Relaxed structures from a DFT study of one Ta atom on free-standing monolayer h-BN with a 21.8° tilt boundary of pentagons and heptagons, with B-B bonds

They can include metastable forms and reference structures, such as a clean host or a free molecule. Learned potentials proposed many of the starting structures, and made any amorphous part.

A slab (48 B and 48 N atoms), relaxed in r2SCAN+rVV10:
96
Lattice="13.252 0 0 0 19.331 0 0 0 14" pbc="T T F"
N 2.842 18.158 5.93
N 9.469 18.158 5.93
B 3.674 0.002 5.998
B 10.3 0.002 5.999
B 1.444 0.832 6.01
B 8.07 0.832 6.009
N 2.842 1.179 5.951
N 9.469 1.179 5.952
B 1.444 18.504 5.996
B 8.07 18.504 5.995
N 5.114 0.001 6.228
N 11.741 0.001 6.229
N 0.448 1.79 6.343
N 7.074 1.79 6.342
N 0.448 17.541 6.315
N 7.074 17.541 6.314
B 5.664 1.406 6.373
B 12.29 1.406 6.375
B 3.327 2.416 6.401
B 9.953 2.416 6.402
B 3.327 16.914 6.365
B 9.953 16.914 6.365
B 5.664 17.926 6.352
B 12.29 17.926 6.354
N 4.754 16.783 6.531
N 11.38 16.783 6.532
N 4.754 2.546 6.568
N 11.38 2.546 6.57
B 0.931 3.14 6.649
B 7.558 3.139 6.648
N 2.353 15.891 6.648
N 8.979 15.89 6.648
B 0.931 16.189 6.606
B 7.558 16.188 6.605
N 2.352 3.437 6.696
N 8.979 3.437 6.696
B 5.218 15.445 6.829
B 11.844 15.445 6.831
B 5.218 3.882 6.876
B 11.844 3.882 6.878
N 6.624 4.192 6.939
N 13.25 4.192 6.941
N 6.624 15.134 6.89
N 13.25 15.134 6.893
B 2.832 14.583 7.002
B 9.458 14.583 7.002
B 2.832 4.743 7.052
B 9.458 4.743 7.053
N 4.267 4.945 7.124
N 10.893 4.945 7.125
N 4.267 14.381 7.071
N 10.893 14.381 7.073
B 0.466 5.533 7.234
B 7.093 5.533 7.232
N 1.878 13.518 7.244
N 8.504 13.517 7.243
B 0.466 13.794 7.187
B 7.093 13.794 7.185
N 1.878 5.809 7.292
N 8.504 5.809 7.291
B 4.749 6.261 7.447
B 11.374 6.26 7.45
N 6.161 12.721 7.435
N 12.787 12.721 7.439
B 4.749 13.067 7.4
B 11.375 13.067 7.403
N 6.161 6.606 7.477
N 12.787 6.606 7.481
B 2.348 12.185 7.535
B 8.974 12.185 7.535
B 2.348 7.144 7.572
B 8.974 7.144 7.572
N 1.439 11.026 7.639
N 8.066 11.026 7.637
B 0.029 11.347 7.646
B 6.656 11.347 7.641
N 3.773 7.27 7.723
N 10.399 7.27 7.726
B 0.029 7.983 7.671
B 6.656 7.983 7.667
N 1.439 8.304 7.66
N 8.066 8.304 7.658
N 3.773 12.06 7.682
N 10.399 12.06 7.685
B 2.008 9.666 7.805
B 8.634 9.666 7.805
B 4.265 8.56 7.944
B 10.891 8.56 7.95
N 5.638 8.953 7.891
N 12.264 8.952 7.898
N 5.638 10.381 7.878
N 12.264 10.381 7.886
B 4.265 10.773 7.925
B 10.891 10.773 7.93
N 3.403 9.668 8.066
N 10.028 9.668 8.07
